Relaxed crystal structures

K2PtH6 (Fm-3m), relaxed in vdW-DF3-opt2:
{"group": "Fm-3m", "cell": {"a": 8.03}, "sites": [["K", "8c", 0.25, 0.25, 0.25], ["Pt", "4a", 0, 0, 0], ["H", "24e", 0.2061, 0, 0]]}

K3As (P63/mmc), relaxed in vdW-DF3-opt2:
{"group": "P6_3/mmc", "cell": {"a": 5.748, "c": 10.178}, "sites": [["K", "2b", 0, 0, 0.25], ["K", "4f", "1/3", "2/3", 0.5802], ["As", "2c", "1/3", "2/3", 0.25]]}

K2AgAs (Cmcm), relaxed in vdW-DF3-opt2:
{"group": "Cmcm", "cell": {"a": 9.891, "b": 7.82, "c": 6.023}, "sites": [["K", "8g", 0.1724, 0.6441, 0.25], ["Ag", "4a", 0, 0, 0], ["As", "4c", 0, 0.2628, 0.25]]}

K3HTe (Pm-3m), relaxed in vdW-DF3-opt2:
{"group": "Pm-3m", "cell": {"a": 5.277}, "sites": [["K", "3c", 0, 0.5, 0.5], ["H", "1b", 0.5, 0.5, 0.5], ["Te", "1a", 0, 0, 0]]}

KCaIrH6 (F-43m), relaxed in vdW-DF3-opt2:
{"group": "F-43m", "cell": {"a": 7.456}, "sites": [["K", "4c", 0.25, 0.25, 0.25], ["Ca", "4d", 0.75, 0.75, 0.75], ["Ir", "4a", 0, 0, 0], ["H", "24f", 0.2262, 0, 0]]}

KIrCdH6 (F-43m), relaxed in r2SCAN:
{"group": "F-43m", "cell": {"a": 7.492}, "sites": [["K", "4c", 0.25, 0.25, 0.25], ["Cd", "4b", 0.5, 0.5, 0.5], ["Ir", "4a", 0, 0, 0], ["H", "24f", 0.2259, 0, 0]]}

KYOsH6 (F-43m), relaxed in r2SCAN:
{"group": "F-43m", "cell": {"a": 7.313}, "sites": [["K", "4c", 0.25, 0.25, 0.25], ["Y", "4d", 0.75, 0.75, 0.75], ["Os", "4a", 0, 0, 0], ["H", "24f", 0.235, 0, 0]]}

KIrCdH6 (F-43m), relaxed in vdW-DF3-opt2:
{"group": "F-43m", "cell": {"a": 7.243}, "sites": [["K", "4c", 0.25, 0.25, 0.25], ["Cd", "4d", 0.75, 0.75, 0.75], ["Ir", "4a", 0, 0, 0], ["H", "24f", 0.232, 0, 0]]}

KIrCdH6 (R3m), relaxed in vdW-DF3-opt2:
{"group": "R3m", "cell": {"a": 4.912, "c": 16.488}, "sites": [["K", "3a", 0, 0, 0], ["Ir", "3a", 0, 0, 0.2053], ["Cd", "3a", 0, 0, 0.5242], ["H", "9b", 0.1457, 0.8543, 0.2745], ["H", "9b", 0.1741, 0.8259, 0.8133]]}

KOsInH6 (F-43m), relaxed in r2SCAN:
{"group": "F-43m", "cell": {"a": 7.154}, "sites": [["K", "4c", 0.25, 0.25, 0.25], ["In", "4d", 0.75, 0.75, 0.75], ["Os", "4a", 0, 0, 0], ["H", "24f", 0.2384, 0, 0]]}

K2AuAs (Cmcm), relaxed in vdW-DF3-opt2:
{"group": "Cmcm", "cell": {"a": 9.857, "b": 7.551, "c": 6.2}, "sites": [["K", "8g", 0.1733, 0.6527, 0.25], ["Au", "4a", 0, 0, 0], ["As", "4c", 0, 0.2633, 0.25]]}
